Relaxed structures from a DFT study of the aqueous equilibrium [Cu(H2O)4]⁺ + C4H4NO2⁻ ⇌ [Cu(C4H4NO2)(H2O)] + 3 H2O; ligand, in any protonation state: succinimidate

They can include metastable forms and fragments. Learned potentials proposed many of the starting structures.

A dissolved species (4 C, 1 Cu, 8 H, 1 N and 4 O atoms, singlet), relaxed in B3LYP-D4 in a continuum of water:
18
pbc="F F F"
Cu -0.8 0.747 -1.4
O 1.039 -1.69 -0.391
C 0.715 -0.88 0.491
C 1.131 -0.993 1.945
C 0.483 0.226 2.602
C -0.238 0.914 1.455
O -0.896 1.951 1.556
N -0.061 0.224 0.278
H 2.23 -0.998 2.003
H 0.778 -1.955 2.345
H 1.205 0.929 3.044
H -0.249 -0.028 3.384
O -1.771 1.595 -2.887
O 0.019 -1.022 -2.814
H -1.915 2.553 -2.828
H -1.381 1.441 -3.764
H 0.422 -1.393 -1.988
H -0.711 -1.621 -3.032

A dissolved species (4 C, 1 Cu, 6 H, 1 N and 3 O atoms, singlet), relaxed in B3LYP-D4 in a continuum of water:
15
pbc="F F F"
Cu -0.163 0.015 2.107
O 1.632 -1.64 0.076
C 0.878 -0.822 -0.455
C 0.767 -0.576 -1.95
C -0.294 0.52 -2.065
C -0.69 0.797 -0.624
O -1.53 1.626 -0.266
N 0.018 -0.004 0.237
H 1.754 -0.28 -2.337
H 0.488 -1.517 -2.447
H 0.077 1.451 -2.518
H -1.188 0.214 -2.628
O -0.294 0.023 4.029
H -0.593 0.86 4.426
H -0.861 -0.667 4.414

A dissolved species (4 C, 1 Cu, 8 H, 1 N and 4 O atoms, singlet), relaxed in B3LYP-D4 in a continuum of water:
18
pbc="F F F"
Cu 1.005 0.633 1.322
O 1.685 1.038 -1.771
C 0.684 0.349 -1.56
C -0.183 -0.278 -2.639
C -1.272 -1.007 -1.853
C -0.915 -0.73 -0.405
O -1.561 -1.155 0.566
N 0.205 0.046 -0.306
H -0.567 0.516 -3.298
H 0.44 -0.944 -3.255
H -2.289 -0.633 -2.048
H -1.287 -2.096 -2.016
O 2.172 1.386 2.717
O -0.457 -0.405 2.932
H 2.581 2.246 2.524
H 1.75 1.484 3.588
H -1.014 0.267 3.353
H -0.976 -0.718 2.149

A dissolved species (4 C, 1 Cu, 6 H, 1 N and 3 O atoms, singlet), relaxed in B3LYP-D4 in a continuum of water:
15
pbc="F F F"
Cu 1.069 0.247 -1.805
O -0.559 -2.16 -0.525
C -0.556 -1.127 0.148
C -1.25 -0.954 1.489
C -0.937 0.49 1.88
C -0.094 1.007 0.727
O 0.375 2.145 0.644
N 0.081 0.031 -0.222
H -0.853 -1.701 2.194
H -2.324 -1.158 1.365
H -0.361 0.583 2.814
H -1.83 1.126 1.982
O 2.036 0.47 -3.458
H 2.587 1.27 -3.52
H 2.616 -0.269 -3.711

A dissolved species with 12 outer waters (4 C, 1 Cu, 32 H, 1 N and 16 O atoms, singlet), relaxed in B3LYP-D4 in a continuum of water:
54
pbc="F F F"
Cu -0.052 0.211 0.787
O 1.477 -2.165 2.353
C 1.104 -1.225 3.078
C 1.32 -1.158 4.576
C 0.705 0.187 4.965
C 0.207 0.742 3.646
O -0.358 1.839 3.512
N 0.458 -0.117 2.614
H 2.397 -1.234 4.787
H 0.831 -2.024 5.049
H 1.425 0.894 5.404
H -0.141 0.105 5.664
O -0.693 1.442 -0.624
O 0.307 -1.828 -0.138
H -0.925 2.254 -0.104
H 0.051 1.68 -1.261
H 0.758 -2.148 0.675
H -0.516 -2.374 -0.244
O -0.023 1.913 -4.802
H -0.92 2.257 -4.591
H -0.131 0.938 -4.749
O 4.12 -2.039 -1.836
H 4.036 -1.94 -0.856
H 4.156 -2.995 -1.991
O -2.331 0.284 -2.523
H -1.803 0.688 -1.795
H -1.664 -0.17 -3.091
O 1.649 -0.936 -2.319
H 2.547 -1.345 -2.277
H 1.18 -1.283 -1.52
O 3.822 -1.531 0.847
H 4.541 -1.843 1.418
H 3.002 -1.782 1.319
O -1.159 3.328 1.267
H -2.086 3.559 1.428
H -0.896 2.774 2.04
O -2.606 2.622 -3.968
H -3.287 2.537 -4.653
H -2.642 1.774 -3.461
O 1.277 1.795 -2.336
H 0.852 1.938 -3.216
H 1.524 0.838 -2.341
O -0.342 -0.794 -4.141
H 0.442 -0.966 -3.558
H -0.461 -1.591 -4.679
O -3.882 -1.609 -1.336
H -3.35 -0.891 -1.769
H -4.351 -1.171 -0.609
O -1.93 -3.308 -0.481
H -2.218 -3.723 0.346
H -2.677 -2.71 -0.745
O -0.851 3.326 5.791
H -0.673 2.809 4.97
H -1.223 4.163 5.477

A dissolved species with 12 outer waters (4 C, 1 Cu, 30 H, 1 N and 15 O atoms, singlet), relaxed in B3LYP-D4 in a continuum of water:
51
pbc="F F F"
Cu -1.002 0.424 -0.837
O -2.964 -1.567 0.611
C -3.294 -0.373 0.704
C -4.529 0.124 1.424
C -4.486 1.637 1.209
C -3.222 1.851 0.399
O -2.816 2.946 0.001
N -2.584 0.658 0.159
H -4.47 -0.177 2.481
H -5.417 -0.364 0.993
H -4.415 2.217 2.142
H -5.345 2.029 0.643
O 0.525 0.125 -1.943
H 1.382 0.052 -1.418
H 0.414 -0.739 -2.43
O -2.446 -2.64 -1.936
H -2.687 -3.574 -1.84
H -2.56 -2.256 -1.039
O 1.213 -0.058 1.781
H 0.837 0.813 2.064
H 1.727 0.127 0.96
O 0.151 2.368 2.418
H 0.72 2.905 2.988
H 0.114 2.853 1.552
O -0.133 3.647 0.039
H -1.063 3.378 -0.132
H 0.385 3.361 -0.75
O 2.704 0.107 -0.513
H 3.319 0.831 -0.76
H 3.213 -0.733 -0.368
O 1.349 2.887 -2.197
H 1.03 1.977 -2.351
H 2.281 2.771 -1.913
O 0.048 -2.294 -2.937
H -0.886 -2.452 -2.633
H 0.078 -2.537 -3.874
O 1.278 -3.457 -0.665
H 0.67 -3.054 0.004
H 0.954 -3.111 -1.523
O 3.102 -1.768 2.814
H 2.652 -2.496 3.27
H 2.385 -1.128 2.585
O -0.294 -2.289 1.26
H -1.197 -2.034 0.98
H 0.17 -1.439 1.453
O 3.676 -2.339 0.114
H 2.851 -2.788 -0.198
H 3.54 -2.231 1.083
O 4.001 2.417 -1.306
H 4.334 2.992 -0.598
H 4.707 2.402 -1.971

A dissolved species with 12 outer waters (4 C, 1 Cu, 34 H, 1 N and 17 O atoms, singlet), relaxed in B3LYP-D4 in a continuum of water:
57
pbc="F F F"
Cu 0.022 -0.196 -0.421
O 2.207 1.498 -1.897
C 2.656 0.467 -1.373
C 4.099 0.016 -1.447
C 4.086 -1.339 -0.742
C 2.656 -1.478 -0.265
O 2.216 -2.45 0.368
N 1.894 -0.411 -0.653
H 4.416 -0.024 -2.499
H 4.726 0.767 -0.941
H 4.311 -2.183 -1.414
H 4.768 -1.41 0.117
O -1.881 0.143 -0.391
O 1.191 3.208 0.14
O -0.108 -2.249 1.882
H -2.069 0.944 -0.957
H -2.41 -0.594 -0.807
H 1.349 2.633 -0.634
H 0.219 3.345 0.197
H 0.702 -2.333 1.328
H -0.835 -2.618 1.336
O -0.205 0.979 -3.334
H -0.893 1.5 -2.872
H 0.622 1.194 -2.855
O 4.199 0.441 2.202
H 3.35 0.947 2.28
H 4.716 0.709 2.975
O -1.532 3.584 0.507
H -1.818 2.897 1.164
H -1.842 4.437 0.847
O -2.176 2.375 -1.824
H -3.063 2.596 -2.146
H -2.005 2.971 -1.051
O 0.206 -3.518 -1.491
H 0.921 -3.221 -0.899
H -0.57 -3.599 -0.892
O -2.015 -3.439 0.216
H -2.518 -4.233 0.454
H -2.569 -2.941 -0.429
O -3.071 -1.834 -1.713
H -3.938 -1.724 -2.132
H -2.385 -1.821 -2.438
O 1.865 1.82 2.421
H 1.124 1.213 2.646
H 1.599 2.286 1.592
O -4.723 1.255 3.305
H -4.969 0.319 3.292
H -3.849 1.29 2.848
O -0.936 -1.746 -3.341
H -0.611 -0.817 -3.289
H -0.389 -2.274 -2.714
O -2.29 1.442 2.018
H -1.557 1.035 2.543
H -2.304 0.89 1.204
O -0.201 0.112 3.168
H -0.19 -0.766 2.697
H -0.199 -0.096 4.114
